Orthorhombic CaYLuO4 from first principles

CaYLuO4 was built from CaLu2O4 (Cmcm; itself a constructed crystal) by replacing 50% of the Lu by Y in an ordered pattern.

Method
VASP relaxed the cell in r2SCAN, with PBE PAW potentials (O, Ca_sv, Y_sv, Lu), a 520 eV cutoff, Gaussian smearing of 0.02 eV. That geometry also served for the hybrid HSE06 (VASP). A copy was also relaxed with PBEsol (VASP).

Computing times, on virtual CPUs of a shared Intel Xeon server
Method | k-points | One run
r2SCAN (VASP) | 8×8×3 | not given
r2SCAN (GPAW) | 8×8×3 | 23 min on 8 CPUs
PBEsol (VASP) | 8×8×3 | not given
mBEEF (VASP) | 8×8×3 | not given
HSE06 (VASP) | 5×5×2 | not given
One run is the wall time to compute the 14-atom cell from scratch, at fixed geometry with those k-points, plus any analysis of its bands, orbitals and charges, which differs between methods.

Structure
{"space_group": "Cmc21 (No. 36)", "abc_angstrom": [3.271, 10.889, 10.834], "angles": [90, 90, 90], "sites": [["O", "4a", 0, 0.0011, 0.9965], ["O", "4a", 0, 0.5357, 0.2512], ["O", "4a", 0, 0.2633, 0.3864], ["O", "4a", 0, 0.2713, 0.1124], ["Ca", "4a", 0, 0.1129, 0.7528], ["Lu", "4a", 0, 0.6308, 0.4262], ["Y", "4a", 0, 0.6339, 0.0745]]}

Ca has 6 O at 2.30 to 2.57 Å; Y has 6 O at 2.19 to 2.34 Å; Lu has 6 O at 2.16 to 2.31 Å.

Stability
At 0 K, the machine-learned potential MACE-MPA-0 finds no imaginary vibration in a supercell of 56 atoms.

Properties
Property | r2SCAN | HSE06 | PBEsol
Band gap (eV) | 3.54 | 4.72 | 2.94
Formation energy (eV/atom) | −3.667 | n/a | −3.441
Volume per atom (Å³) | 13.78 | n/a | 13.52
Harmonic-mean electron mass (m_e) | 0.759 | n/a | 0.764
Harmonic-mean hole mass (m_e) | n/a | n/a | 1.36

In r2SCAN the gap is indirect; the valence edge is mainly O p; the conduction edge is mainly Y d and Lu d.